Relaxed surfaces of Nb2Mo (I4/mmm)

Miller indices refer to the conventional cell with roughly a = 3.2 Å, c = 9.8 Å. A slab's termination, or an adsorbate's site, needn't be the most stable one. Unless it was free, the lattice is the bulk crystal's, which may come from another functional.

A (001) slab (3 Mo and 6 Nb atoms), relaxed in r2SCAN:
9
Lattice="3.2291 0 0 0 3.2291 0 0 0 27.7884" pbc="T T F"
Nb 0 0 7.468
Mo 1.615 1.615 8.919
Nb 0 0 10.524
Nb 1.615 1.615 12.325
Mo 0 0 13.894
Nb 1.615 1.615 15.463
Nb 0 0 17.264
Mo 1.615 1.615 18.869
Nb 0 0 20.32

A (110) slab (7 Mo and 14 Nb atoms), relaxed in r2SCAN:
21
Lattice="4.5667 0 0 -2.2833 4.9246 0 0 0 28.4801" pbc="T T F"
Nb 2.283 1.553 7.443
Nb 0 3.371 7.443
Mo 0 0 7.466
Mo 2.283 0 9.641
Nb 0 1.588 9.653
Nb 2.283 3.337 9.653
Mo 0 0 11.95
Nb 2.283 1.579 11.957
Nb 0 3.346 11.957
Mo 2.283 0 14.24
Nb 0 1.58 14.24
Nb 2.283 3.345 14.24
Mo 0 0 16.53
Nb 2.283 1.579 16.523
Nb 0 3.346 16.523
Mo 2.283 0 18.839
Nb 0 1.588 18.827
Nb 2.283 3.337 18.827
Mo 0 0 21.014
Nb 2.283 1.553 21.037
Nb 0 3.371 21.037

A (103) slab (7 Mo and 14 Nb atoms), relaxed in r2SCAN:
21
Lattice="3.2291 0 0 -1.6146 6.9075 0 0 0 28.6799" pbc="T T F"
Nb 0 0.182 7.543
Nb 0.001 4.627 7.454
Mo 1.616 2.49 7.553
Mo 1.615 0.145 9.708
Nb 0 2.416 9.721
Nb 1.615 4.785 9.764
Nb 0 0.112 12
Mo 0 4.775 12.043
Nb 1.614 2.507 12.088
Mo 0 2.493 14.34
Nb 1.615 4.754 14.295
Nb 1.614 0.232 14.384
Mo 0 0.211 16.637
Nb 1.615 2.479 16.592
Nb 0 4.875 16.68
Nb 1.614 0.202 18.916
Nb 0 2.57 18.959
Mo 1.614 4.841 18.972
Mo 1.613 2.496 21.126
Nb 0 4.804 21.137
Nb -0.001 0.359 21.226

A (105) slab (9 Mo and 18 Nb atoms), relaxed in r2SCAN:
27
Lattice="3.2291 0 0 -1.6146 9.4564 0 0 0 29.2485" pbc="T T F"
Nb 0 1.849 7.626
Mo 1.615 3.983 8.057
Nb 0 6.082 8.403
Nb 1.615 8.367 9.012
Mo 1.615 1.207 9.579
Nb 0 3.43 10.173
Nb 1.615 5.71 10.755
Mo 0 7.87 11.193
Nb 0 0.604 11.756
Nb 1.615 2.932 12.472
Mo 0 5.144 12.981
Nb 1.615 7.323 13.437
Nb 1.615 0.149 14.091
Mo 0 2.372 14.624
Nb 1.615 4.596 15.158
Nb 0 6.878 15.811
Mo 1.615 9.057 16.268
Nb 1.615 1.813 16.776
Nb 0 4.141 17.492
Mo 1.615 6.332 18.056
Nb 0 8.491 18.494
Nb 0 1.315 19.076
Mo 1.615 3.537 19.67
Nb 0 5.835 20.236
Nb 1.615 8.12 20.845
Mo 1.615 0.762 21.191
Nb 0 2.896 21.622

A (112) slab (8 Mo and 16 Nb atoms), relaxed in r2SCAN:
24
Lattice="4.5667 0 0 0 5.4282 0 0 0 30.6095" pbc="T T F"
Nb 0 3.123 7.638
Mo 2.283 4.555 8.175
Nb 0 0.48 8.766
Nb 2.283 2.121 9.378
Mo 0 3.537 10.121
Nb 2.283 4.982 10.785
Nb 0 1.138 11.539
Mo 2.283 2.566 12.184
Nb 0 3.998 12.863
Nb 2.283 0.157 13.599
Mo 0 1.582 14.265
Nb 2.283 3.023 14.923
Nb 0 4.617 15.687
Mo 2.283 0.63 16.344
Nb 0 2.055 17.01
Nb 2.283 3.642 17.746
Mo 0 5.075 18.425
Nb 2.283 1.074 19.07
Nb 0 2.658 19.824
Mo 2.283 4.103 20.488
Nb 0 0.091 21.232
Nb 2.283 1.732 21.844
Mo 0 3.085 22.434
Nb 2.283 4.517 22.972

A (101) slab (5 Mo and 10 Nb atoms), relaxed in r2SCAN with the first 5 atoms held:
15
Lattice="3.2291 0 0 -1.6146 5.1825 0 0 0 29.0801" pbc="T T F"
Nb 0 5.174 12.485
Mo 1.615 3.17 13.527
Nb 0 1.167 14.569
Nb 0 4.168 15.553
Mo 1.615 2.164 16.595
Mo 1.614 5.116 7.617
Nb 0 3.243 8.353
Nb 1.614 0.995 9.402
Mo 1.615 4.176 10.446
Nb 0 2.17 11.49
Nb -0.001 0.156 17.624
Nb -0.001 3.165 18.622
Mo 1.614 1.134 19.7
Nb 1.614 4.236 20.715
Nb -0.001 2.055 21.505

A (102) slab (10 Mo and 20 Nb atoms), relaxed in r2SCAN:
30
Lattice="3.2291 0 0 0 11.7778 0 0 0 27.8997" pbc="T T F"
Nb 0 5.262 7.544
Mo 1.615 3.334 7.978
Nb 0 1.074 8.455
Nb 1.615 10.441 8.77
Mo 0 8.403 9.239
Nb 1.615 6.075 9.668
Nb 0 3.709 10.154
Mo 1.615 1.461 10.581
Nb 0 11.03 11.046
Nb 1.615 8.712 11.434
Mo 0 6.512 11.896
Nb 1.615 4.279 12.418
Nb 0 1.886 12.806
Mo 1.615 11.459 13.305
Nb 0 9.26 13.77
Nb 1.615 6.905 14.13
Mo 0 4.705 14.594
Nb 1.615 2.5 15.094
Nb 0 0.108 15.481
Mo 1.615 9.653 16.004
Nb 0 7.452 16.466
Nb 1.615 5.134 16.854
Mo 0 2.926 17.318
Nb 1.615 0.678 17.746
Nb 0 10.089 18.232
Mo 1.615 7.762 18.661
Nb 0 5.724 19.13
Nb 1.615 3.313 19.445
Mo 0 1.053 19.922
Nb 1.615 10.903 20.356

A (213) slab (10 Mo and 20 Nb atoms), relaxed in r2SCAN:
30
Lattice="5.4282 0 0 0.9605 7.1564 0 0 0 26.7268" pbc="T T F"
Nb 1.39 6.306 7.54
Mo 4.608 1.485 7.622
Nb 3.153 3.845 7.607
Nb 2.125 1.143 8.723
Nb 0.534 3.556 8.731
Mo 4.509 5.909 8.747
Nb 4.989 0.78 10.039
Mo 3.539 3.154 10.034
Nb 2.073 5.545 10.05
Mo 2.562 0.379 11.373
Nb 1.132 2.754 11.422
Nb 4.956 5.153 11.372
Nb 3.994 2.369 12.685
Mo 2.553 4.752 12.7
Nb 1.118 7.124 12.721
Mo 1.58 1.978 14.027
Nb 5.567 4.362 14.042
Nb 3.975 6.763 14.005
Nb 3.001 3.977 15.304
Nb 4.605 1.577 15.355
Mo 1.571 6.352 15.354
Nb 2.06 1.185 16.677
Mo 0.594 3.576 16.693
Nb 4.572 5.951 16.688
Mo 5.053 0.822 17.98
Nb 3.599 3.175 17.996
Nb 2.008 5.588 18.004
Nb 0.98 2.886 19.12
Mo 4.953 5.245 19.105
Nb 2.743 0.424 19.187

A (116) slab (10 Mo and 20 Nb atoms), relaxed in r2SCAN:
30
Lattice="4.5667 0 0 0 8.4365 0 0 0 26.8762" pbc="T T F"
Nb 0 3.668 7.504
Mo 0 1.09 7.655
Nb 0 6.621 7.669
Nb 2.283 1.972 8.749
Nb 2.283 4.834 8.776
Mo 2.283 7.625 8.799
Nb 0 0.118 10.042
Mo 0 5.76 10.076
Nb 0 2.98 10.156
Mo 2.283 3.906 11.444
Nb 2.283 6.67 11.394
Nb 2.283 1.121 11.512
Nb 0 4.805 12.73
Mo 0 2.043 12.776
Nb 0 7.694 12.81
Mo 2.283 0.186 14.1
Nb 2.283 2.971 14.066
Nb 2.283 5.86 14.147
Nb 0 1.108 15.365
Mo 0 6.759 15.432
Nb 0 3.995 15.482
Nb 2.283 7.685 16.72
Nb 2.283 2.111 16.834
Mo 2.283 4.905 16.8
Nb 0 0.257 18.127
Mo 0 3.04 18.078
Nb 0 5.831 18.101
Mo 2.283 1.139 19.221
Nb 2.283 4.044 19.207
Nb 2.283 6.997 19.372

A (114) slab (18 Mo and 36 Nb atoms), relaxed in r2SCAN:
54
Lattice="7.0937 0 0 -2.9399 8.6473 0 0 0 29.8484" pbc="T T F"
Mo 0.163 0.02 7.785
Nb 3.052 3.448 8.203
Nb 1.636 7.817 8.161
Nb 0.327 2.552 8.531
Nb -1.126 6.823 8.535
Mo 4.959 1.673 9.134
Mo 3.453 6.022 9.13
Nb 2.346 0.815 9.583
Nb 0.894 5.12 9.604
Nb 5.24 4.198 10.083
Nb 3.841 8.539 10.216
Mo 2.697 3.33 10.702
Mo 1.241 7.664 10.707
Nb 0.139 2.476 11.335
Nb -1.319 6.769 11.322
Nb 4.533 1.561 11.821
Nb 3.068 5.852 11.816
Mo 1.977 0.669 12.405
Mo 0.485 4.993 12.388
Nb 5.011 4.121 13.011
Nb 3.546 8.437 13.011
Nb 2.314 3.201 13.49
Nb 0.849 7.521 13.484
Mo -0.249 2.33 14.094
Mo -1.713 6.649 14.093
Nb 4.271 1.45 14.691
Nb 2.796 5.777 14.688
Nb 1.575 0.537 15.157
Nb 0.111 4.858 15.16
Mo 4.619 3.986 15.755
Mo 3.155 8.305 15.755
Nb 2.058 3.114 16.364
Nb 0.593 7.434 16.359
Nb -0.64 2.198 16.837
Nb -2.105 6.514 16.837
Mo 3.869 1.319 17.443
Mo 2.421 5.642 17.46
Nb 1.314 0.427 18.027
Nb -0.161 4.783 18.033
Nb 4.225 3.866 18.527
Nb 2.767 8.158 18.514
Mo 1.666 2.971 19.141
Mo 0.209 7.305 19.146
Nb 6.159 2.096 19.633
Nb 4.76 6.437 19.766
Nb 2.012 5.515 20.245
Nb 3.5 1.173 20.265
Mo 0.888 0.314 20.715
Mo -0.547 4.613 20.718
Nb 4.032 3.812 21.313
Nb 2.58 8.083 21.318
Nb -0.145 7.187 21.646
Nb 1.271 2.818 21.688
Mo 5.683 1.968 22.063

A (211) slab (10 Mo and 20 Nb atoms), relaxed in r2SCAN with the first 12 atoms held:
30
Lattice="5.4282 0 0 2.5468 6.6207 0 0 0 28.5831" pbc="T T F"
Nb 5.581 6.367 11.677
Nb 0.473 0.993 12.135
Mo 3.507 2.314 12.62
Nb 6.542 3.635 13.105
Nb 3.98 4.882 13.564
Mo 7.014 6.203 14.049
Nb 2.074 0.903 14.534
Nb 4.94 2.15 14.993
Mo 2.547 3.471 15.478
Nb 5.581 4.792 15.963
Nb 3.019 6.039 16.421
Mo 3.507 0.739 16.907
Nb 3.106 1.395 7.618
Nb 5.896 2.595 8.005
Mo 3.557 3.801 8.378
Nb 6.605 5.209 8.79
Nb 4.027 6.452 9.214
Mo 4.471 1.156 9.751
Nb 2.057 2.496 10.253
Nb 4.952 3.765 10.703
Mo 2.56 5.062 11.155
Nb 1.087 2.055 17.411
Nb 3.975 3.297 17.867
Mo 7.021 4.621 18.311
Nb 4.629 5.949 18.819
Nb 4.897 0.582 19.325
Mo 2.505 1.968 19.769
Nb 5.58 3.264 20.228
Nb 2.937 4.482 20.592
Mo 6.061 5.635 20.943
